Relaxed structures from a DFT study of CH3N adsorbed on Si-terminated Mo3Si(110)

They can include metastable forms and reference structures, such as a clean host or a free molecule. Learned potentials proposed many of the starting structures, and made any amorphous part.

A slab (CH3Mo48NSi24), relaxed in rev-vdW-DF2 with the first 32 atoms held:
77
Lattice="11.9807 0 0 -3.9936 11.2955 0 0 0 22.5" pbc="T T F"
Si 5.99 0 6
Si 9.984 1.412 6
Si 1.997 2.824 6
Si 5.99 4.236 6
Si -1.997 5.648 6
Si 1.997 7.06 6
Si 5.99 8.472 6
Si -1.997 9.884 6
Mo 0.499 0.706 6.865
Mo 3.494 0.706 6.865
Mo -0.499 3.53 6.865
Mo 8.486 3.53 6.865
Mo 4.493 6.354 6.865
Mo 7.488 6.354 6.865
Mo 0.499 9.178 6.865
Mo 3.494 9.178 6.865
Mo 7.987 0.706 7.729
Mo 5.99 2.118 7.729
Mo 3.994 3.53 7.729
Mo 1.997 4.942 7.729
Mo 0 6.354 7.729
Mo -1.997 7.766 7.729
Mo 7.987 9.178 7.729
Mo 5.99 10.589 7.729
Mo 1.498 2.118 8.594
Mo 10.483 2.118 8.594
Mo 6.489 4.942 8.594
Mo 9.485 4.942 8.594
Mo 2.496 7.766 8.594
Mo 5.491 7.766 8.594
Mo -1.498 10.589 8.594
Mo 1.498 10.589 8.594
Si 0.002 0.012 9.438
Si 3.982 1.392 9.446
Si 7.992 2.835 9.435
Si 0 4.223 9.427
Si 3.996 5.654 9.431
Si 7.978 7.045 9.438
Si 0.01 8.491 9.445
Si 3.991 9.879 9.447
Mo 9.425 0.634 10.322
Mo 6.552 0.782 10.314
Mo 5.43 3.44 10.319
Mo 2.559 3.607 10.323
Mo 1.441 6.268 10.315
Mo -1.432 6.443 10.312
Mo -2.564 9.113 10.317
Mo 6.541 9.258 10.346
Mo 0.008 2.107 11.15
Mo 10.001 3.551 11.13
Mo 4.002 7.754 11.15
Mo 1.994 0.688 11.182
Mo 7.992 4.929 11.159
Mo 5.979 6.304 11.154
Mo 2.012 9.181 11.174
Mo 0.004 10.584 11.174
Mo 4.451 2.031 12.109
Mo 7.548 2.171 12.105
Mo 0.463 4.872 12.101
Mo 3.546 4.995 12.108
Mo 8.469 7.669 12.079
Mo -0.453 7.825 12.107
Mo 4.492 10.489 12.138
Mo 7.451 10.662 12.173
Si 6.073 0.047 12.706
Si 9.946 1.47 12.677
Si 2.046 2.877 12.691
Si 5.949 4.134 12.694
Si -1.933 5.695 12.687
Si 1.963 6.992 12.684
Si 6.073 8.362 12.711
Si -2.069 9.809 12.703
N 5.923 9.874 13.615
C 5.944 10.096 15.059
H 5.875 11.176 15.27
H 5.091 9.591 15.543
H 6.879 9.713 15.501

A slab (CH3Mo48NSi24), relaxed in rev-vdW-DF2 with the first 32 atoms held:
77
Lattice="11.9807 0 0 -3.9936 11.2955 0 0 0 22.5" pbc="T T F"
Si 5.99 0 6
Si 9.984 1.412 6
Si 1.997 2.824 6
Si 5.99 4.236 6
Si -1.997 5.648 6
Si 1.997 7.06 6
Si 5.99 8.472 6
Si -1.997 9.884 6
Mo 0.499 0.706 6.865
Mo 3.494 0.706 6.865
Mo -0.499 3.53 6.865
Mo 8.486 3.53 6.865
Mo 4.493 6.354 6.865
Mo 7.488 6.354 6.865
Mo 0.499 9.178 6.865
Mo 3.494 9.178 6.865
Mo 7.987 0.706 7.729
Mo 5.99 2.118 7.729
Mo 3.994 3.53 7.729
Mo 1.997 4.942 7.729
Mo 0 6.354 7.729
Mo -1.997 7.766 7.729
Mo 7.987 9.178 7.729
Mo 5.99 10.589 7.729
Mo 1.498 2.118 8.594
Mo 10.483 2.118 8.594
Mo 6.489 4.942 8.594
Mo 9.485 4.942 8.594
Mo 2.496 7.766 8.594
Mo 5.491 7.766 8.594
Mo -1.498 10.589 8.594
Mo 1.498 10.589 8.594
Si 0.008 0.01 9.434
Si 3.991 1.399 9.43
Si 7.993 2.831 9.438
Si -0.01 4.227 9.433
Si 0.009 8.484 9.429
Si 3.994 9.874 9.429
Si 4.02 5.668 9.467
Si 7.952 7.045 9.454
Mo 9.431 0.622 10.32
Mo 6.556 0.782 10.311
Mo 5.431 3.454 10.348
Mo 2.547 3.604 10.294
Mo 1.448 6.27 10.318
Mo -1.438 6.442 10.318
Mo -2.555 9.085 10.318
Mo 6.553 9.248 10.315
Mo 8.006 4.949 11.129
Mo 3.985 7.805 11.146
Mo 1.995 0.705 11.156
Mo 0.013 2.122 11.163
Mo 9.996 3.529 11.156
Mo 1.991 9.196 11.154
Mo -0.01 10.579 11.154
Mo 5.974 6.342 11.302
Mo 4.429 2.009 12.079
Mo 7.572 2.148 12.124
Mo 0.472 4.883 12.102
Mo 3.492 5.055 12.115
Mo 8.457 7.708 12.126
Mo -0.451 7.828 12.098
Mo 4.443 10.53 12.102
Mo 7.553 10.674 12.098
Si 6.037 0.059 12.682
Si 9.964 1.351 12.696
Si 2.06 2.897 12.691
Si -1.962 5.702 12.688
Si 1.948 7.037 12.693
Si 6.066 8.6 12.688
Si -2.041 9.818 12.687
Si 6.019 3.986 12.752
N 5.272 5.498 13.224
C 5.277 6.072 14.57
H 4.699 7.011 14.586
H 6.309 6.285 14.898
H 4.816 5.372 15.287
